Relaxed structures: phosphorene on PtTe2

In the stack, the two sheets are strained by up to about 3% to share a cell.

The stack (P44Pt12Te24), relaxed in r2SCAN+rVV10:
80
Lattice="13.81 0 0 -6.5629 11.8943 0 0 0 22.4011" pbc="T T F"
Te 2.299 0.023 7.01
Te 9.202 0.02 7.009
Te -1.096 2.008 7.007
Te 5.805 1.999 7.009
Te 2.412 3.985 7.009
Te 9.317 3.984 7.009
Te -0.983 5.968 7.009
Te 5.922 5.968 7.009
Te -4.378 7.946 7.009
Te 2.527 7.955 7.004
Te -0.869 9.933 7.007
Te 6.037 9.931 7.009
Pt 0 0.005 8.403
Pt 3.51 1.982 8.411
Pt 10.415 1.979 8.403
Pt 0.117 3.968 8.408
Pt 7.014 3.963 8.403
Pt -3.279 5.944 8.41
Pt 3.62 5.949 8.401
Pt 0.232 7.929 8.404
Pt 7.131 7.927 8.409
Pt -3.165 9.914 8.405
Pt 3.734 9.911 8.407
Pt 0.34 11.89 8.41
Te 1.208 1.966 9.809
Te 8.117 1.956 9.794
Te 11.63 3.941 9.805
Te 4.717 3.952 9.801
Te 1.328 5.931 9.809
Te 8.228 5.92 9.799
Te -2.063 7.908 9.8
Te 4.829 7.907 9.803
Te 1.443 9.887 9.809
Te 8.344 9.899 9.795
Te -1.957 11.871 9.809
Te 4.948 11.874 9.798
P 8.875 0.023 13.3
P 10.907 0.872 13.307
P 5.774 1.1 13.316
P 7.8 1.958 13.336
P 2.669 2.173 13.316
P 4.695 3.026 13.332
P -0.449 3.257 13.301
P 1.584 4.102 13.306
P 10.248 4.343 13.302
P -1.527 5.193 13.297
P 7.147 5.419 13.308
P 9.179 6.281 13.31
P 4.046 6.501 13.296
P 6.078 7.355 13.307
P 0.929 7.588 13.303
P 2.962 8.433 13.3
P -2.183 8.665 13.333
P -0.154 9.517 13.311
P -5.285 9.734 13.333
P -3.258 10.594 13.31
P 5.42 10.825 13.305
P -6.357 11.672 13.299
P 5.553 0.318 15.405
P 0.419 0.56 15.394
P 2.447 1.403 15.41
P 11.117 1.638 15.407
P -0.665 2.483 15.4
P 8.015 2.723 15.431
P 10.042 3.566 15.405
P 4.909 3.808 15.421
P 6.936 4.649 15.412
P 1.802 4.888 15.4
P 3.829 5.731 15.397
P -1.312 5.962 15.402
P 0.715 6.805 15.399
P 9.39 7.047 15.417
P -2.391 7.886 15.427
P 6.285 8.131 15.409
P 8.314 8.973 15.433
P 3.177 9.21 15.399
P 5.205 10.054 15.405
P 0.07 10.291 15.405
P 2.098 11.133 15.394
P -3.038 11.374 15.402
